Relaxed surfaces of CuCd2AlTe4 (I-42m)

Miller indices refer to the conventional cell with roughly a = 6.2 Å, c = 12.7 Å. A slab's termination, or an adsorbate's site, needn't be the most stable one. Unless it was free, the lattice is the bulk crystal's, which may come from another functional.

A (102) slab with O added as an adsorbate (4 Al, 8 Cd, 4 Cu, 1 O and 16 Te atoms), relaxed in r2SCAN+rVV10 with the first 16 atoms held:
33
Lattice="6.2336 0 0 0 17.7267 0 0 0 21.2832" pbc="T T F"
Te 1.695 13.137 5.65
Te 1.802 4.283 5.782
Te 1.438 0.102 5.922
Te 1.382 8.985 5.958
Cd 2.771 15.439 6.622
Al 2.772 2.09 6.745
Cd 2.798 6.775 6.707
Cu 2.71 11.06 6.66
Cd 0.108 4.434 8.036
Cd 0.27 13.169 8.013
Al 0.163 8.975 8.243
Te 4.709 10.99 8.241
Cu 0.19 17.678 8.194
Te 4.818 2.061 8.321
Te 4.88 15.58 8.419
Te 4.869 6.766 8.507
Te 1.952 4.566 10.214
Te 1.703 17.589 10.304
Te 1.678 8.729 10.405
Te 1.593 13.371 10.537
Al 3.272 15.394 10.542
Cu 3.339 6.67 10.582
Cd 3.25 2.119 10.788
Cd 3.331 11.136 10.763
O 0.712 4.918 11.668
Cu 5.82 13.332 12.106
Cd 5.887 17.644 12.148
Cd 5.76 8.855 12.194
Al 5.457 4.686 12.41
Te 4.486 15.396 12.83
Te 4.113 6.717 13.056
Te 4.797 11.251 13.096
Te 4.713 2.321 13.161

A (102) slab with S added as an adsorbate (4 Al, 8 Cd, 4 Cu, 1 S and 16 Te atoms), relaxed in r2SCAN+rVV10 with the first 16 atoms held:
33
Lattice="6.2336 0 0 0 17.7267 0 0 0 21.2832" pbc="T T F"
Te 1.695 13.137 5.65
Te 1.802 4.283 5.782
Te 1.438 0.102 5.922
Te 1.382 8.985 5.958
Cd 2.771 15.439 6.622
Al 2.772 2.09 6.745
Cd 2.798 6.775 6.707
Cu 2.71 11.06 6.66
Cd 0.108 4.434 8.036
Cd 0.27 13.169 8.013
Al 0.163 8.975 8.243
Te 4.709 10.99 8.241
Cu 0.19 17.678 8.194
Te 4.818 2.061 8.321
Te 4.88 15.58 8.419
Te 4.869 6.766 8.507
Te 1.724 8.856 10.345
Te 1.79 17.621 10.29
Cu 3.116 6.716 10.361
Te 1.649 4.534 10.502
Al 3.285 15.395 10.549
Te 1.616 13.349 10.552
Cd 3.328 2.207 10.845
Cd 3.468 11.213 10.786
Cu 5.846 13.157 12.146
Cd 6.001 17.525 12.159
Al 5.98 4.631 12.324
Cd 6.095 8.764 12.407
Te 3.814 6.075 12.707
Te 4.553 15.286 12.808
Te 5.033 2.293 13.08
Te 4.84 11.065 13.177
S 6.187 6.454 13.675

A (102) slab with S added as an adsorbate (4 Al, 8 Cd, 4 Cu, 1 S and 16 Te atoms), relaxed in r2SCAN+rVV10 with the first 16 atoms held:
33
Lattice="6.2336 0 0 0 17.7267 0 0 0 21.2832" pbc="T T F"
Te 1.695 13.137 5.65
Te 1.802 4.283 5.782
Te 1.438 0.102 5.922
Te 1.382 8.985 5.958
Cd 2.771 15.439 6.622
Al 2.772 2.09 6.745
Cd 2.798 6.775 6.707
Cu 2.71 11.06 6.66
Cd 0.108 4.434 8.036
Cd 0.27 13.169 8.013
Al 0.163 8.975 8.243
Te 4.709 10.99 8.241
Cu 0.19 17.678 8.194
Te 4.818 2.061 8.321
Te 4.88 15.58 8.419
Te 4.869 6.766 8.507
Te 1.686 17.564 10.289
Te 1.774 8.83 10.357
Cd 3.035 2.222 10.521
Te 1.581 4.638 10.516
Al 3.32 15.44 10.548
Cu 3.316 6.735 10.641
Te 1.613 13.437 10.552
Cd 3.384 11.225 10.772
Cu 5.845 13.437 12.132
Al 5.801 4.567 12.22
Cd 5.937 9.037 12.193
Cd 6.152 17.613 12.415
S 4.147 3.06 12.67
Te 4.58 6.705 12.906
Te 4.498 15.491 12.869
Te 4.832 11.351 13.118
Te 6.191 2.349 13.876

A (102) slab with S added as an adsorbate (4 Al, 8 Cd, 4 Cu, 1 S and 16 Te atoms), relaxed in r2SCAN+rVV10 with the first 16 atoms held:
33
Lattice="6.2336 0 0 0 17.7267 0 0 0 21.2832" pbc="T T F"
Te 1.695 13.137 5.65
Te 1.802 4.283 5.782
Te 1.438 0.102 5.922
Te 1.382 8.985 5.958
Cd 2.771 15.439 6.622
Al 2.772 2.09 6.745
Cd 2.798 6.775 6.707
Cu 2.71 11.06 6.66
Cd 0.108 4.434 8.036
Cd 0.27 13.169 8.013
Al 0.163 8.975 8.243
Te 4.709 10.99 8.241
Cu 0.19 17.678 8.194
Te 4.818 2.061 8.321
Te 4.88 15.58 8.419
Te 4.869 6.766 8.507
Te 1.67 17.655 10.269
Te 1.761 8.823 10.377
Te 1.729 4.585 10.465
Te 1.641 13.375 10.484
Al 3.214 15.463 10.476
Cu 3.297 6.715 10.595
Cd 3.269 2.192 10.774
Cd 3.43 11.197 10.778
Al 5.934 4.597 12.069
Cd 5.885 9.047 12.185
Cu 6.221 13.436 12.422
Cd 6.162 17.581 12.411
Te 4.594 6.609 12.849
Te 4.968 2.384 13.018
Te 3.723 15.962 13.011
Te 4.872 11.406 13.119
S 6.048 15.321 13.586

A (102) slab (4 Al, 8 Cd, 4 Cu and 16 Te atoms), relaxed in r2SCAN+rVV10 with the first 16 atoms held:
32
Lattice="6.2336 0 0 0 17.7267 0 0 0 21.2832" pbc="T T F"
Te 1.695 13.137 5.65
Te 1.802 4.283 5.782
Te 1.438 0.102 5.922
Te 1.382 8.985 5.958
Cd 2.771 15.439 6.622
Al 2.772 2.09 6.745
Cd 2.798 6.775 6.707
Cu 2.71 11.06 6.66
Cd 0.108 4.434 8.036
Cd 0.27 13.169 8.013
Al 0.163 8.975 8.243
Te 4.709 10.99 8.241
Cu 0.19 17.678 8.194
Te 4.818 2.061 8.321
Te 4.88 15.58 8.419
Te 4.869 6.766 8.507
Te 1.761 17.637 10.277
Te 1.755 8.828 10.368
Te 1.705 4.614 10.462
Te 1.598 13.41 10.538
Al 3.284 15.427 10.543
Cu 3.296 6.737 10.585
Cd 3.235 2.242 10.749
Cd 3.386 11.228 10.769
Al 5.9 4.571 12.043
Cu 5.837 13.325 12.12
Cd 5.933 17.609 12.085
Cd 5.879 8.945 12.173
Te 4.506 15.404 12.825
Te 4.55 6.553 12.855
Te 4.935 2.378 13.003
Te 4.811 11.258 13.134

A (102) slab (4 Al, 8 Cd, 4 Cu and 16 Te atoms), relaxed in HSE06+D4 with the first 16 atoms held:
32
Lattice="6.2336 0 0 0 17.7267 0 0 0 21.2832" pbc="T T F"
Te 1.695 13.137 5.65
Te 1.802 4.283 5.782
Te 1.438 0.102 5.922
Te 1.382 8.985 5.958
Cd 2.771 15.439 6.622
Al 2.772 2.09 6.745
Cd 2.798 6.775 6.707
Cu 2.71 11.06 6.66
Cd 0.108 4.434 8.036
Cd 0.27 13.169 8.013
Al 0.163 8.975 8.243
Te 4.709 10.99 8.241
Cu 0.19 17.678 8.194
Te 4.818 2.061 8.321
Te 4.88 15.58 8.419
Te 4.869 6.766 8.507
Te 1.749 8.82 10.335
Te 1.779 17.611 10.265
Te 1.698 4.577 10.431
Te 1.624 13.419 10.501
Al 3.299 15.421 10.514
Cu 3.281 6.71 10.579
Cd 3.22 2.221 10.707
Cd 3.361 11.212 10.73
Al 5.891 4.555 11.989
Cd 5.898 8.938 12.142
Cu 5.858 13.328 12.1
Cd 5.949 17.598 12.053
Te 4.588 6.539 12.833
Te 4.497 15.419 12.791
Te 4.928 2.366 12.935
Te 4.79 11.229 13.077

A (102) slab with S added as an adsorbate (4 Al, 8 Cd, 4 Cu, 1 S and 16 Te atoms), relaxed in HSE06+D4 with the first 16 atoms held:
33
Lattice="6.2336 0 0 0 17.7267 0 0 0 21.2832" pbc="T T F"
Te 1.695 13.137 5.65
Te 1.802 4.283 5.782
Te 1.438 0.102 5.922
Te 1.382 8.985 5.958
Cd 2.771 15.439 6.622
Al 2.772 2.09 6.745
Cd 2.798 6.775 6.707
Cu 2.71 11.06 6.66
Cd 0.108 4.434 8.036
Cd 0.27 13.169 8.013
Al 0.163 8.975 8.243
Te 4.709 10.99 8.241
Cu 0.19 17.678 8.194
Te 4.818 2.061 8.321
Te 4.88 15.58 8.419
Te 4.869 6.766 8.507
Cu 3.102 6.725 10.342
Te 1.717 8.866 10.319
Te 1.817 17.61 10.276
Te 1.638 4.514 10.468
Te 1.642 13.364 10.513
Al 3.299 15.398 10.524
Cd 3.44 11.203 10.747
Cd 3.313 2.207 10.808
Cu 5.874 13.15 12.129
Cd 6.024 17.513 12.118
Al 5.969 4.594 12.251
Cd 6.106 8.773 12.373
Te 3.809 6.003 12.684
Te 4.554 15.301 12.772
Te 5.033 2.276 13.019
Te 4.805 11.034 13.127
S 6.142 6.438 13.586
